Relaxed structures from a DFT study of the etch step (*O)2Si(OH)2 + COF2(g) → (*O)2SiF(OH) + COF(OH)(g) (COF2 replacing OH) on α-quartz SiO2(0001) with 9.7 geminal silanols per nm²

They can include metastable forms and reference structures, such as a clean host or a free molecule. Learned potentials proposed many of the starting structures, and made any amorphous part.

A slab (FH27O83Si35), relaxed in r2SCAN+rVV10 with the first 56 atoms held:
146
Lattice="12.8783 0 0 -6.4392 11.153 0 0 0 25" pbc="T T F"
O 4.898 0.035 6
H 0.004 0.703 6.009
O 0.299 1.628 6
H 8.283 2.296 6.009
O 8.578 3.221 6
H 3.683 3.89 6.009
O 3.978 4.815 6
H -0.916 5.483 6.009
O -0.621 6.408 6
H 7.363 7.076 6.009
O 7.658 8.001 6
H 2.764 8.669 6.009
O 3.058 9.595 6
H -1.836 10.263 6.009
H 6.634 0.006 6.192
H 2.035 1.599 6.192
H 10.314 3.192 6.192
H 5.714 4.786 6.192
H 1.115 6.379 6.192
H -3.484 7.972 6.192
H 4.794 9.565 6.192
O 7.541 0.274 6.441
O 2.942 1.867 6.441
O -1.658 3.46 6.441
O 6.621 5.053 6.441
O 2.022 6.647 6.441
O -2.578 8.24 6.441
O 5.701 9.833 6.441
Si 4.106 0.968 7.098
Si -0.493 2.562 7.098
Si 7.786 4.155 7.098
Si 3.187 5.748 7.098
Si -1.413 7.341 7.098
Si 6.866 8.935 7.098
Si 2.267 10.528 7.098
O 9.677 0.513 7.697
O 5.077 2.107 7.697
O 0.478 3.7 7.697
O 8.757 5.293 7.697
O 4.157 6.887 7.697
O -0.442 8.48 7.697
O -5.042 10.073 7.697
O -0.869 1.538 8.291
O 7.41 3.131 8.291
O 2.81 4.724 8.291
O -1.789 6.317 8.291
O 6.49 7.911 8.291
O 1.891 9.504 8.291
O -2.709 11.097 8.291
Si 10.744 0.739 8.89
Si 6.144 2.333 8.89
Si 1.545 3.926 8.89
Si -3.054 5.519 8.89
Si 5.225 7.113 8.89
Si 0.625 8.706 8.89
Si -3.974 10.299 8.89
O 6.633 0.911 9.467
O 2.02 2.508 9.49
O 10.295 4.104 9.496
O 5.691 5.69 9.485
O 1.102 7.287 9.485
O -3.505 8.881 9.488
O 4.786 10.476 9.487
O 10.055 1.574 10.087
O 5.467 3.161 10.098
O 0.863 4.76 10.092
O 9.14 6.363 10.093
O 4.554 7.953 10.098
O -0.063 9.537 10.089
O -4.653 11.133 10.097
Si 1.734 1.474 10.699
Si 10.011 3.063 10.701
Si 5.421 4.658 10.698
Si 0.826 6.254 10.695
Si -3.773 7.855 10.707
Si 4.513 9.448 10.703
Si -0.098 11.036 10.677
O 4.876 0.116 11.314
O 0.275 1.68 11.358
O 8.551 3.272 11.359
O 3.962 4.854 11.364
O -0.628 6.464 11.365
O 7.672 8.089 11.414
O 3.056 9.664 11.368
O 7.46 0.106 11.817
O 2.862 1.7 11.839
O -1.737 3.284 11.835
O 6.558 4.898 11.821
O 1.965 6.484 11.819
O -2.623 8.093 11.82
O 5.65 9.688 11.829
Si 4.186 1.025 12.455
Si -0.438 2.592 12.489
Si 7.856 4.208 12.48
Si 3.26 5.791 12.48
Si -1.328 7.402 12.481
Si 6.932 9.008 12.526
Si 2.337 10.603 12.474
O 9.807 0.582 12.965
O 5.24 2.124 12.98
O 0.622 3.7 12.99
O 8.936 5.292 12.984
O 4.336 6.872 12.99
O -0.258 8.494 12.989
O -4.901 10.112 13.082
O 3.793 0.134 13.747
O -0.864 1.737 13.791
O 7.406 3.374 13.79
O 2.8 4.95 13.784
O -1.778 6.562 13.785
O 6.471 8.152 13.812
O 1.908 9.756 13.785
Si 10.732 0.868 14.275
Si 6.159 2.466 14.273
Si 1.536 4.072 14.273
Si -3.023 5.649 14.271
Si 5.236 7.227 14.295
Si 0.668 8.844 14.274
Si -3.863 10.381 14.285
O 6.896 1.212 14.976
O 2.276 2.814 14.988
O -2.28 4.408 14.99
O 6.011 5.98 14.979
O 1.408 7.58 14.966
O -3.152 9.117 14.976
O 4.912 10.723 14.971
H 6.493 0.344 15.173
H 10.203 3.525 15.161
H 5.6 5.119 15.192
H 0.981 6.725 15.172
H -3.571 8.247 15.16
H 4.484 9.872 15.163
H 8.896 1.633 15.296
O 9.847 1.831 15.267
H 1.802 2.035 15.302
H 4.289 3.17 15.289
O 5.242 3.358 15.293
H -0.339 4.778 15.271
O 0.619 4.965 15.288
H 7.978 6.364 15.273
O 8.933 6.555 15.278
H 3.328 7.858 15.28
O 4.28 8.064 15.319
H -1.195 9.504 15.314
O -0.247 9.725 15.305
F 1.806 0.083 15.384
